Relaxed structures from a DFT study of the reaction Si-O + HCl → Si-Cl + H-O of one molecule with one Si-O bond in organosilicate glass (SiCOH) with one methyl group to three Si (modelled as Si30C10O55H30)

They can include metastable forms, forms that only their symmetry keeps from distorting, and reference structures, such as a clean host or a free molecule. Many lattices were held, and may come from another functional. Learned potentials proposed many of the starting structures, and made any amorphous part.

A cell of the film after the gas was taken out (10 C, 30 H, 55 O and 30 Si atoms), relaxed in r2SCAN+rVV10:
125
Lattice="12.0529 -0.1665 0.149 -0.1665 11.8521 0.194 0.1479 0.1981 12.4905" pbc="T T T"
O 10.416 0.045 0.219
H 2.911 3.939 0.537
O 3.811 9.096 0.488
C 8.347 9.444 0.512
H 9.423 9.618 0.557
O 4.221 1.143 0.658
Si 2.64 1.522 0.729
Si 8.738 5.348 0.739
H 7.855 10.297 0.983
O 6.652 2.064 1.138
O 5.666 7.307 1.09
H 8.112 8.559 1.107
C 2.363 3.273 1.213
H 1.299 3.53 1.16
H 10.24 7.239 1.19
O 9.311 2.101 1.393
H 2.789 6.321 1.635
Si 10.12 0.73 1.651
Si 5.451 1.13 1.68
O 7.942 4.297 1.698
Si 4.41 8.165 1.682
O 1.895 0.495 1.776
C 9.708 6.493 1.788
Si 7.913 2.713 1.927
O 5.85 11.475 2.098
H 2.716 3.461 2.232
H 10.451 5.899 2.331
C 3.137 7.041 2.381
O 11.481 1.056 2.468
H 9.091 7.014 2.526
H 2.273 7.61 2.736
O 9.023 11.566 2.671
Si 0.731 0.434 2.902
O 4.984 9.102 2.887
O 4.919 1.68 3.122
H 11.746 7.693 3.142
H 3.546 6.478 3.227
Si 5.719 10.445 3.352
O 0.113 10.763 3.421
O 7.776 2.361 3.486
O 7.21 10.114 3.904
Si 8.601 10.926 4.09
C 11.747 7.878 4.218
O 1.242 1.134 4.26
H 0.686 7.795 4.459
O 4.874 11.212 4.521
Si 4.945 0.971 4.59
Si 11.36 9.626 4.61
O 9.752 9.907 4.553
H 11.02 7.201 4.679
O 8.582 0.3 4.95
Si 7.788 1.721 4.957
O 3.638 1.401 5.392
O 6.252 1.472 5.411
H 6.324 7.769 5.419
Si 2.034 1.457 5.641
H 1.755 3.905 5.563
O 8.526 2.783 5.9
H 6.94 6.18 5.907
H 5.199 6.505 5.949
C 6.186 6.945 6.126
O 11.82 9.962 6.125
C 1.509 3.099 6.262
H 0.425 3.105 6.422
O 1.73 0.326 6.757
H 11.979 6.637 7.008
H 1.989 3.312 7.223
Si 8.943 3.189 7.397
O 9.743 4.592 7.373
H 0.754 5.425 7.607
Si 11.338 10.072 7.658
C 0.057 6.247 7.791
Si 6.345 7.529 7.859
O 3.217 10.284 7.89
O 10.508 11.434 7.885
O 9.895 2.025 8.015
O 10.4 8.814 8.014
O 7.784 8.274 8.058
O 5.182 8.609 8.197
Si 1.932 11.216 8.181
O 8.113 0.049 8.256
O 7.6 3.304 8.286
H 3.666 4.627 8.317
O 0.628 10.264 8.425
Si 9.651 0.499 8.507
H 0.509 6.925 8.521
Si 10.502 5.443 8.555
Si 4.473 9.893 8.846
O 6.229 6.271 8.891
Si 9.177 8.186 8.867
O 5.452 11.183 8.884
H 3.128 6.14 9.064
O 9.537 6.631 9.103
O 2.434 0.242 9.316
C 3.612 5.177 9.262
Si 6.76 11.815 9.574
Si 7.186 2.978 9.823
O 10.703 4.426 9.797
O 6.646 1.458 9.937
H 2.978 4.605 9.948
Si 5.307 5.417 9.927
O 9.853 0.42 10.114
O 6.012 3.985 10.235
O 9.053 9.01 10.255
O 3.956 9.528 10.331
O 0.233 0.303 10.634
H 1.308 7.978 10.616
O 8.505 3.176 10.748
Si 1.826 0.215 10.817
O 7.216 10.881 10.8
Si 10.012 3.699 11.055
Si 10.924 0.831 11.246
O 6.681 8.373 11.21
Si 7.875 9.485 11.289
O 10.985 2.442 11.382
O 5.254 6.198 11.363
H 2.513 6.974 11.449
C 1.933 7.899 11.512
Si 3.023 9.377 11.649
O 2.262 1.491 11.7
O 2.096 10.712 11.768
Si 6.379 7.076 12.127
O 9.935 4.742 12.281
O 7.768 6.269 12.302
H 1.263 7.826 12.376

A cell of the film with the gas or its products, at a minimum along the reaction's path (10 C, 1 Cl, 31 H, 55 O and 30 Si atoms), relaxed in r2SCAN+rVV10:
127
Lattice="11.9381 -0.1924 -0.2767 -0.1928 12.2302 -0.2485 -0.2786 -0.251 11.684" pbc="T T T"
Si 3.418 7.6 -0.185
O 3.438 4.133 -0.071
O 2.851 9.11 -0.112
O 0.8 4.367 -0.048
O 2.254 6.506 0.013
C 8.911 9.585 -0.028
O 1.218 11.104 0.019
Si 4.277 2.756 0.143
Si 7.201 10.168 0.271
Cl 9.747 0.896 0.549
H 0.463 1.716 0.467
O 10.377 4.798 0.647
Si 2.187 4.966 0.557
O 7.817 4.323 0.778
H 8.62 0.313 0.892
H 9.45 9.576 0.925
O 4.476 7.318 0.988
O 7.201 11.574 1.139
O 6.403 9.104 1.178
C 0.881 1.43 1.434
Si 0.903 11.854 1.422
H 1.864 1.896 1.537
H 11.752 7.715 1.613
Si 9.151 4.545 1.686
O 4.19 2.424 1.751
O 11.561 10.881 1.79
Si 5.543 7.998 1.959
H 0.236 1.841 2.217
H 1.438 8.473 2.323
C 2.184 4.936 2.397
O 6.505 6.841 2.492
O 2.104 11.673 2.545
H 9.562 2.234 2.555
O 8.916 5.892 2.6
O 6.44 1.407 2.655
C 0.412 8.354 2.692
Si 6.727 -0.164 2.779
H 2.081 3.919 2.786
H 3.114 5.359 2.793
H 1.351 5.534 2.78
O 5.158 11.263 2.825
C 9.528 3.251 2.936
Si 5.171 2.347 3.018
Si 11.649 9.768 2.975
O 4.769 8.675 3.209
H 10.508 3.48 3.375
O 5.746 3.803 3.429
Si 7.732 6.543 3.483
H 0.448 7.655 3.536
O 10.125 9.591 3.483
H 8.797 3.287 3.75
O 7.56 11.773 3.746
Si 4.775 10.117 3.922
Si 2.055 11.358 4.145
O 8.265 7.887 4.187
O 4.397 1.76 4.305
O 0.656 10.6 4.444
O 3.317 10.41 4.523
O 7.148 5.608 4.675
Si 9.355 8.94 4.731
Si 6.182 4.34 4.894
H 10.317 5.271 4.979
O 5.931 10.158 5.068
Si 7.301 11.041 5.171
O 2.371 0.476 5.303
O 8.563 10.114 5.514
O 7.064 3.177 5.645
Si 3.677 1.352 5.689
O 4.831 4.684 5.743
O 10.424 8.27 5.717
C 10.227 5.45 6.056
H 9.162 5.483 6.307
O 3.295 2.679 6.534
Si 11.042 7.02 6.531
O 0.723 7.14 6.496
O 7.3 -0.088 6.579
O 4.677 0.435 6.576
H 10.664 4.592 6.578
Si 3.734 4.205 6.859
O 2.384 5.101 6.871
Si 7.358 3.108 7.245
H 7.429 9.054 7.349
Si 6.035 0.438 7.455
Si 1.872 6.527 7.462
O 3.187 7.476 7.548
O 8.868 2.835 7.728
O 6.986 4.584 7.784
O 6.369 1.967 7.87
H 10.106 0.549 8.123
O 10.851 7.343 8.121
O 4.431 4.361 8.327
C 7.594 9.46 8.349
H 2.065 9.616 8.341
H 8.447 10.141 8.301
O 5.652 6.716 8.357
O 5.682 11.697 8.481
Si 4.372 7.679 8.635
O 4.802 9.221 8.586
Si 5.811 5.147 8.73
H 1.04 10.986 8.769
O 1.195 6.434 8.947
H 7.874 8.611 8.982
Si 6.041 10.19 9.004
C 1.879 10.368 9.113
C 9.808 0.715 9.163
H 2.762 11.008 9.173
Si 9.233 2.463 9.301
H 8.994 0.023 9.396
Si -0.11 7.159 9.642
H 3.521 1.366 9.746
H 10.645 0.469 9.816
O 10.374 3.462 9.873
O 3.86 7.18 10.075
O 7.881 2.758 10.179
O 6.253 4.882 10.262
O 11.069 5.953 10.356
O 0.245 8.512 10.457
O 6.074 10.257 10.624
Si 1.402 9.643 10.734
C 3.347 1.133 10.803
H 2.279 0.952 10.937
H 3.889 0.209 11.033
Si 10.986 4.464 10.984
H 9.197 9.972 10.969
Si 6.836 3.595 11.093
H 8.63 8.313 11.259
O 5.567 2.678 11.457

A cell of the film with the gas or its products, at a minimum along the reaction's path (10 C, 1 Cl, 31 H, 55 O and 30 Si atoms), relaxed in r2SCAN+rVV10:
127
Lattice="11.9381 -0.1924 -0.2767 -0.1928 12.2302 -0.2485 -0.2786 -0.251 11.684" pbc="T T T"
O 3.55 4.216 0.046
O 0.911 4.5 -0.014
H 10.266 10.261 -0.014
O 1.204 11.088 -0.019
Si 4.365 2.806 0.101
O 2.466 6.616 0.154
C 9.42 9.615 0.214
H 0.109 1.607 0.624
O 10.421 4.851 0.606
Si 2.298 5.061 0.64
O 7.815 4.486 0.713
O 4.827 7.646 0.696
Si 7.929 10.527 0.761
H 9.715 8.922 1.009
O 6.747 9.425 0.957
H 1.736 1.96 1.222
C 0.821 1.403 1.428
Si 0.976 11.846 1.398
Si 9.181 4.503 1.599
O 4.423 2.334 1.669
H 11.602 7.687 1.708
Si 5.916 8.254 1.701
H 9.524 2.068 1.809
O 11.651 10.909 1.83
O 6.88 7.052 2.165
O 8.036 11.361 2.154
H 1.334 8.388 2.277
H 0.401 1.792 2.362
O 2.234 11.652 2.444
C 9.537 2.933 2.482
C 2.246 4.969 2.477
O 6.73 1.423 2.687
O 9.016 5.694 2.713
C 0.334 8.33 2.725
H 2.217 3.928 2.818
Si 5.392 2.316 2.945
H 10.532 2.998 2.936
H 3.137 5.438 2.911
H 1.365 5.482 2.876
O 5.149 8.782 3.026
O 5.494 11.37 2.966
Si 7.1 -0.053 3.217
H 8.815 2.748 3.281
O 5.889 3.808 3.343
Si -0.221 9.992 3.296
Si 7.839 6.589 3.376
H 0.406 7.655 3.587
O 10.222 9.77 3.624
Si 5.026 10.127 3.901
Si 2.247 11.301 4.042
O 8.442 7.9 4.091
O 4.57 1.773 4.219
O 3.499 10.325 4.36
O 0.856 10.559 4.402
O 7.027 5.78 4.531
O 7.689 -0.032 4.723
Si 6.24 4.401 4.811
Si 9.441 8.964 4.77
H 10.17 5.195 4.958
O 2.584 0.412 5.201
O 6.045 10.08 5.168
Si 3.875 1.305 5.588
O 7.19 3.308 5.6
Si 7.341 10.995 5.555
O 4.867 4.659 5.659
O 10.53 8.228 5.681
O 8.613 10.024 5.666
C 10.076 5.421 6.025
H 9.015 5.559 6.256
O 4.918 0.39 6.416
O 0.68 6.903 6.406
O 3.462 2.585 6.492
Si 11.024 6.918 6.476
H 10.429 4.551 6.588
Si 3.808 4.138 6.794
O 2.397 4.936 6.829
O 7.137 11.776 6.946
Si 7.439 3.143 7.206
Si 1.86 6.372 7.374
O 3.145 7.357 7.358
Si 6.024 0.425 7.598
O 8.941 2.827 7.725
O 6.454 1.977 7.8
O 7.063 4.615 7.768
H 7.217 9.199 8.021
O 10.883 7.273 8.065
O 5.634 6.768 8.208
H 2.026 9.79 8.225
O 4.505 4.364 8.253
Si 4.301 7.681 8.442
O 4.554 9.261 8.365
Si 5.849 5.217 8.642
O 5.245 11.88 8.63
H 0.848 11.013 8.708
H 10.844 0.759 8.886
O 1.224 6.354 8.887
H 9.196 0.128 9.006
C 7.138 9.623 9.027
C 1.774 10.507 9.012
H 2.563 11.259 9.056
H 7.988 10.282 9.19
Si 5.447 10.356 9.22
Si 9.314 2.562 9.317
C 9.906 0.831 9.449
Si -0.049 7.146 9.568
H 3.447 1.577 9.671
H 7.211 8.773 9.716
O 10.493 3.556 9.837
O 3.795 7.176 9.892
O 7.969 2.914 10.17
O 6.273 5.018 10.19
O 0.334 8.516 10.334
O 11.153 6.032 10.377
H 10.098 0.526 10.481
Si 1.413 9.701 10.622
C 3.297 1.297 10.72
O 4.822 10.455 10.71
H 3.776 0.326 10.877
H 2.222 1.204 10.89
Si 6.863 3.738 11.022
Si 11.083 4.54 10.98
H 8.904 8.766 11.015
H 4.075 9.909 11.005
O 5.623 2.765 11.318
Si 3.291 7.442 11.39
O 2.664 8.95 11.401
Cl 7.473 -0.33 11.461

A cell of the film after the reaction (10 C, 1 Cl, 31 H, 55 O and 30 Si atoms), relaxed in r2SCAN+rVV10:
127
Lattice="11.9381 -0.1924 -0.2767 -0.1928 12.2302 -0.2485 -0.2786 -0.251 11.684" pbc="T T T"
H 10.269 10.344 -0.158
O 2.772 9.172 -0.055
O 1.127 11.149 -0.066
O 3.53 4.13 0.047
O 0.907 4.518 0.001
O 2.55 6.572 0.118
C 9.466 9.672 0.146
Si 4.364 2.742 0.154
H 0.102 1.654 0.551
O 10.41 4.877 0.614
Si 2.322 5.047 0.63
O 4.874 7.672 0.625
O 7.804 4.478 0.753
Si 7.983 10.527 0.778
H 9.851 9.012 0.93
O 6.805 9.43 0.994
H 1.668 2.009 1.289
C 0.745 1.437 1.409
Si 0.92 11.881 1.365
Si 9.184 4.518 1.619
O 4.415 2.303 1.732
H 11.559 7.668 1.726
Si 5.925 8.246 1.679
O 11.621 10.918 1.819
H 9.57 2.088 1.851
O 8.123 11.414 2.132
O 6.861 7.033 2.165
H 1.298 8.387 2.206
H 0.248 1.806 2.312
O 2.198 11.711 2.395
C 9.564 2.96 2.513
C 2.277 4.975 2.47
O 6.773 1.449 2.674
O 9.01 5.707 2.732
C 0.321 8.329 2.703
H 2.201 3.941 2.824
H 3.19 5.409 2.895
H 1.423 5.533 2.867
O 5.565 11.363 2.876
Si 5.418 2.305 2.984
H 10.556 3.048 2.971
O 5.134 8.79 2.983
Si 7.154 -0.029 3.191
H 8.843 2.772 3.313
Si -0.222 9.993 3.277
O 5.878 3.806 3.384
Si 7.822 6.594 3.384
H 0.433 7.672 3.573
O 10.228 9.765 3.624
Si 5.042 10.152 3.832
Si 2.24 11.339 3.985
O 8.408 7.925 4.075
O 4.662 1.709 4.274
O 3.521 10.395 4.276
O 0.873 10.563 4.363
O 7.016 5.79 4.547
O 7.704 -0.014 4.708
Si 6.23 4.413 4.847
Si 9.429 8.965 4.763
H 10.131 5.17 4.967
O 6.046 10.104 5.109
O 2.569 0.439 5.163
Si 7.337 11.006 5.53
Si 3.868 1.291 5.608
O 7.181 3.328 5.644
O 4.858 4.675 5.694
O 10.496 8.205 5.676
O 8.61 10.038 5.652
C 10.047 5.399 6.033
H 8.989 5.538 6.275
O 0.649 6.888 6.394
O 4.845 0.361 6.497
O 3.442 2.59 6.471
Si 10.995 6.899 6.475
H 10.405 4.532 6.597
Si 3.782 4.136 6.805
O 2.37 4.929 6.835
O 7.114 11.774 6.923
Si 7.418 3.139 7.25
O 3.128 7.348 7.315
Si 1.836 6.373 7.364
Si 6.005 0.406 7.623
O 6.435 1.958 7.821
O 8.921 2.82 7.765
O 7.026 4.594 7.838
H 7.376 9.197 7.935
O 10.852 7.257 8.06
O 4.67 9.244 8.152
O 4.46 4.325 8.278
O 5.574 6.728 8.28
H 2.14 9.709 8.306
Si 4.274 7.708 8.4
Si 5.793 5.18 8.697
H 0.991 10.977 8.716
O 5.295 11.835 8.674
O 1.205 6.37 8.876
H 10.828 0.722 9.033
C 7.244 9.582 8.95
H 9.156 0.142 9.063
Si 5.53 10.262 9.11
C 1.887 10.449 9.069
H 2.699 11.173 9.127
H 8.07 10.254 9.172
Si 9.299 2.572 9.358
C 9.86 0.834 9.534
Si -0.064 7.168 9.562
H 7.305 8.708 9.611
H 3.459 1.463 9.74
O 10.48 3.569 9.862
O 3.676 7.391 9.857
O 7.95 2.923 10.205
O 6.195 4.975 10.251
O 0.298 8.556 10.296
O 11.156 6.051 10.385
O 4.771 10.057 10.538
H 9.98 0.542 10.582
Si 1.413 9.697 10.678
C 3.322 1.198 10.795
H 3.8 0.228 10.953
H 2.249 1.092 10.972
Si 11.083 4.562 10.994
H 8.911 8.792 10.981
Si 6.837 3.716 11.074
Cl 7.108 11.842 11.222
H 5.052 10.553 11.313
O 5.63 2.705 11.389
Si 3.272 7.523 11.404

A cell of the film after the gas was taken out (10 C, 30 H, 55 O and 30 Si atoms), relaxed in r2SCAN+rVV10:
125
Lattice="11.9381 -0.1924 -0.2767 -0.1928 12.2302 -0.2485 -0.2786 -0.251 11.684" pbc="T T T"
Si 3.549 7.63 -0.219
C 9.117 9.682 -0.239
O 2.998 9.15 -0.107
O 5.797 3.063 -0.005
O 1.272 11.095 -0.028
O 3.348 4.105 0.064
O 0.76 4.532 0.108
H 0.157 1.537 0.204
O 2.396 6.571 0.163
Si 7.421 10.191 0.227
Si 4.237 2.773 0.318
Si 2.186 5.045 0.7
O 10.305 5.059 0.663
O 4.81 7.382 0.742
H 9.747 9.672 0.653
O 7.709 4.674 0.816
O 7.417 11.616 1.036
C 0.586 1.396 1.199
O 6.79 9.082 1.234
H 1.472 2.032 1.273
Si 0.843 11.886 1.315
H 9.432 2.175 1.643
H 11.689 7.687 1.558
H 11.804 1.566 1.661
Si 9.098 4.617 1.657
O 11.541 10.862 1.698
O 4.135 2.445 1.926
Si 5.765 8.011 1.861
H 1.393 8.433 2.211
C 9.427 2.968 2.399
O 2.04 11.865 2.444
O 6.48 1.42 2.529
C 2.194 4.988 2.539
O 6.591 6.814 2.531
Si 6.852 -0.14 2.622
C 0.377 8.333 2.611
O 5.271 11.266 2.595
H 10.399 2.967 2.905
H 2.043 3.966 2.902
H 3.152 5.345 2.935
O 8.96 5.723 2.851
Si 11.647 9.759 2.894
H 1.402 5.62 2.952
O 4.836 8.699 2.998
Si 5.241 2.299 3.086
H 8.663 2.71 3.138
O 10.136 9.599 3.444
O 5.855 3.734 3.523
H 0.427 7.648 3.465
Si 7.753 6.505 3.595
Si 4.831 10.15 3.693
O 7.594 11.845 3.679
Si 2.072 11.408 4.007
O 8.31 7.866 4.237
O 3.36 10.459 4.255
O 0.702 10.6 4.315
O 4.598 1.63 4.413
Si 9.373 8.975 4.713
O 7.108 5.637 4.8
O 5.935 10.188 4.891
Si 6.244 4.296 4.991
H 10.194 5.227 5.135
Si 7.289 11.079 5.073
O 2.404 0.459 5.249
O 8.551 10.157 5.448
Si 3.711 1.283 5.724
O 10.46 8.344 5.707
O 7.173 3.182 5.764
O 4.862 4.604 5.792
C 10.135 5.519 6.188
O 0.697 7.098 6.43
O 7.235 -0.1 6.519
O 3.273 2.632 6.504
H 9.079 5.616 6.459
Si 11.037 7.079 6.528
O 4.6 0.359 6.715
H 10.555 4.703 6.787
O 2.386 5.075 6.813
Si 3.713 4.148 6.854
H 7.408 9.026 7.263
Si 7.375 3.044 7.375
Si 1.863 6.505 7.387
O 3.157 7.489 7.439
Si 6.021 0.372 7.489
O 6.35 1.899 7.921
O 6.976 4.505 7.938
O 8.854 2.714 7.95
O 10.928 7.477 8.109
H 8.477 10.032 8.247
O 4.372 4.298 8.339
O 5.586 6.664 8.262
C 7.613 9.364 8.281
H 2.18 9.654 8.315
Si 4.332 7.659 8.543
O 5.77 11.623 8.517
O 4.821 9.183 8.56
Si 5.725 5.123 8.743
H 1.156 11.011 8.779
O 1.2 6.397 8.88
H 7.894 8.474 8.854
Si 6.093 10.098 9.009
C 2.001 10.39 9.102
H 2.882 11.033 9.163
H 10.397 0.403 9.4
H 8.648 0.143 9.532
Si 9.133 2.515 9.568
Si -0.044 7.195 9.6
C 9.487 0.744 9.902
H 3.651 1.357 9.909
O 3.742 7.151 9.948
O 10.344 3.486 10.039
O 6.047 4.984 10.317
O 11.081 6.011 10.292
O 7.781 2.954 10.359
O 0.406 8.493 10.446
O 6.156 10.118 10.63
Si 1.536 9.646 10.718
H 9.307 10.107 10.723
H 9.585 0.55 10.975
H 2.365 0.884 11.027
C 3.429 1.115 10.955
Si 10.964 4.592 11.049
H 8.839 8.423 11.017
H 3.999 0.215 11.216
Si 6.698 3.793 11.217

A cell of the film with the gas or its products, at a minimum along the reaction's path (10 C, 1 Cl, 31 H, 55 O and 30 Si atoms), relaxed in r2SCAN+rVV10:
127
Lattice="12.0529 -0.1665 0.149 -0.1665 11.8521 0.194 0.1479 0.1981 12.4905" pbc="T T T"
O 10.337 0.068 0.27
O 3.812 9.095 0.521
C 8.361 9.469 0.544
H 9.443 9.605 0.569
O 4.265 1.137 0.719
H 2.865 3.903 0.664
Si 2.677 1.481 0.83
Si 8.707 5.361 0.823
H 7.908 10.332 1.034
H 8.109 8.585 1.136
O 6.711 2.033 1.206
O 5.654 7.314 1.157
H 10.243 7.229 1.261
C 2.388 3.214 1.37
H 1.317 3.444 1.402
O 9.367 2.14 1.529
Si 10.13 0.73 1.724
Si 5.497 1.108 1.738
H 2.761 6.327 1.673
Si 4.388 8.168 1.729
O 7.924 4.302 1.784
O 1.958 0.409 1.851
C 9.693 6.5 1.864
Si 7.937 2.717 2.021
O 5.878 11.446 2.145
H 2.815 3.397 2.361
H 10.419 5.897 2.42
C 3.102 7.053 2.418
O 11.534 0.982 2.49
H 9.081 7.041 2.591
O 9.024 11.577 2.746
H 2.235 7.629 2.756
Si 0.756 0.32 2.931
O 4.959 9.096 2.942
O 4.967 1.654 3.182
H 3.497 6.498 3.275
H 11.72 7.575 3.313
Si 5.736 10.416 3.397
O 0.104 10.647 3.402
O 7.777 2.362 3.575
O 7.228 10.06 3.93
Si 8.599 10.897 4.145
O 1.238 0.949 4.326
C 11.725 7.816 4.378
Si 4.972 0.941 4.648
H 0.661 7.739 4.629
O 9.751 9.878 4.601
O 4.925 11.186 4.582
Si 11.357 9.589 4.663
H 1.764 3.74 4.863
H 10.988 7.174 4.873
O 8.553 0.259 5.014
Si 7.788 1.695 5.034
O 3.645 1.333 5.424
H 6.249 7.782 5.448
O 6.253 1.465 5.495
Si 2.043 1.474 5.632
C 1.6 3.243 5.826
O 8.55 2.743 5.975
H 6.869 6.201 5.956
H 5.131 6.534 6.026
H 0.545 3.36 6.093
C 6.123 6.973 6.175
O 11.822 10.03 6.154
H 2.202 3.744 6.585
O 1.716 0.52 6.9
H 11.907 6.766 7.131
Si 8.882 3.205 7.473
O 9.653 4.627 7.45
H 0.627 5.422 7.502
Si 11.301 10.153 7.676
Si 6.314 7.59 7.893
O 3.161 10.351 7.923
O 10.432 11.5 7.867
C 12.049 6.087 7.976
O 10.375 8.882 8.036
O 7.758 8.339 8.056
O 9.825 2.081 8.169
O 5.144 8.666 8.226
O 8.056 0.089 8.325
O 7.501 3.323 8.3
H 3.552 4.864 8.338
Si 1.899 11.311 8.252
O 0.573 10.38 8.462
Si 9.601 0.524 8.566
Si 10.43 5.496 8.601
H 0.531 6.806 8.607
Si 9.141 8.261 8.883
Si 4.411 9.936 8.883
O 5.393 11.222 8.947
O 6.246 6.349 8.953
Cl 1.102 2.97 9.063
H 3.207 6.448 9.055
O 9.5 6.705 9.146
C 3.569 5.437 9.27
O 2.437 0.236 9.433
H 0.077 3.698 9.393
Si 6.699 11.854 9.639
Si 7.078 3.027 9.84
O 10.642 4.478 9.865
O 6.576 1.499 9.995
H 2.868 4.954 9.956
Si 5.266 5.511 9.951
O 9.844 0.363 10.158
O 5.886 4.028 10.213
O 9.005 9.085 10.266
O 3.891 9.533 10.359
H 1.27 7.96 10.705
O 0.214 0.319 10.764
O 8.394 3.271 10.768
Si 1.808 0.222 10.922
O 7.156 10.923 10.869
Si 9.909 3.725 11.11
Si 10.878 0.831 11.3
O 6.671 8.402 11.278
Si 7.847 9.533 11.335
O 10.859 2.449 11.4
O 5.246 6.233 11.418
H 2.49 6.97 11.531
C 1.908 7.894 11.593
Si 2.993 9.378 11.703
O 2.276 1.479 11.811
O 2.061 10.703 11.858
Si 6.368 7.102 12.19
O 9.884 4.747 12.349
O 7.75 6.287 12.378
H 1.251 7.829 12.467

A cell of the film with the gas or its products, at a minimum along the reaction's path (10 C, 1 Cl, 31 H, 55 O and 30 Si atoms), relaxed in r2SCAN+rVV10:
127
Lattice="12.0529 -0.1665 0.149 -0.1665 11.8521 0.194 0.1479 0.1981 12.4905" pbc="T T T"
O 4.146 1.332 0.498
H 0.863 3.191 0.508
Si 2.516 1.332 0.607
C 1.949 3.077 0.553
H 10.245 3.305 0.615
O 4.893 7.44 0.835
O 3.187 9.311 0.779
Si 8.545 5.792 0.864
O 7.36 6.874 0.897
O 6.679 2.074 1.049
H 8.874 9.225 0.998
O 7.851 4.395 1.312
H 2.319 3.592 1.449
Si 5.376 1.231 1.518
Si 10.198 0.957 1.58
O 9.323 2.318 1.677
H 10.409 7.143 1.7
Si 3.994 8.346 1.823
Si 7.812 2.906 1.853
O 5.665 11.537 1.89
O 2.027 0.615 2.001
C 9.905 6.225 2.011
H 10.65 5.426 2.063
H 2.233 6.67 2.266
O 9.101 11.594 2.29
O 11.53 1.133 2.48
O 4.943 9.187 2.84
C 2.896 7.305 2.86
Si 0.746 0.49 2.975
O 4.886 1.788 2.97
H 9.5 6.384 3.016
Si 5.647 10.576 3.195
O 0.107 10.794 3.324
O 7.51 2.876 3.429
H 11.674 7.65 3.428
H 3.497 6.661 3.512
H 2.279 7.945 3.497
O 7.185 10.334 3.65
Si 8.573 11.149 3.769
O 1.109 1.094 4.422
Si 4.889 1.095 4.441
O 9.674 10.163 4.389
O 4.831 11.334 4.388
O 8.544 0.651 4.464
C 11.572 8.008 4.452
Si 11.256 9.811 4.561
Si 7.676 1.998 4.771
H 0.45 7.948 4.832
H 10.767 7.448 4.938
O 3.586 1.543 5.235
O 6.196 1.58 5.273
H 5.448 7.945 5.522
Si 2.049 1.354 5.726
H 6.046 6.284 5.672
O 8.38 2.964 5.833
H 1.523 3.73 5.957
O 11.676 10.362 6.022
C 5.497 7.078 6.189
H 4.475 6.729 6.365
C 1.466 2.85 6.605
H 0.226 6.551 6.814
H 0.427 2.729 6.928
O 1.911 11.918 6.903
Si 9.07 3.144 7.273
O 9.991 4.466 7.279
O 9.988 1.829 7.516
H 2.078 3.031 7.495
O 7.794 8.146 7.476
Si 11.368 10.055 7.567
O 10.38 8.791 7.656
Si 6.315 7.52 7.772
C 0.195 6.205 7.851
H 0.92 5.393 7.961
O 0.739 9.958 8.154
O 3.406 10.103 8.174
Si 2.036 10.954 8.174
O 10.637 11.31 8.247
O 8.167 0.036 8.338
Si 9.708 0.544 8.448
O 7.944 3.22 8.419
H 3.798 4.909 8.444
Si 10.569 5.454 8.45
Si 9.104 8.159 8.426
H 0.505 7.038 8.491
O 5.459 8.612 8.601
O 9.507 6.638 8.724
O 6.483 6.235 8.766
H 3.441 6.468 9.203
Si 4.622 9.822 9.221
O 5.553 11.145 9.341
C 3.839 5.466 9.387
O 2.038 11.809 9.552
O 8.799 8.982 9.772
Si 6.94 11.841 9.792
Si 7.367 3.015 9.92
O 10.585 4.646 9.854
Si 5.6 5.5 9.926
O 9.908 0.969 10.008
O 6.853 1.498 10.108
O 6.092 3.969 10.094
H 3.181 4.959 10.099
Cl 0.408 2.563 10.188
O 4.039 9.38 10.668
H 1.853 7.053 10.77
Si 11.179 0.955 10.986
O 8.53 3.403 10.984
O 7.627 11.009 10.99
O 11.811 11.421 11.01
Si 1.367 11.461 10.983
Si 9.755 4.452 11.21
Si 8.15 9.484 11.18
O 5.857 6.2 11.369
O 1.587 9.925 11.38
O 6.79 8.642 11.484
C 2.305 7.286 11.738
O 9.149 5.853 11.785
Si 2.881 9.035 11.765
O 2.122 0.611 11.889
H 3.087 6.554 11.945
H 2.518 3.783 12.171
O 10.802 3.911 12.321
Si 6.297 7.385 12.364
H 9.976 8.428 12.358
H 10.168 10.174 12.358
O 10.735 1.01 12.523
H 1.516 7.172 12.491
C 9.436 9.371 12.48
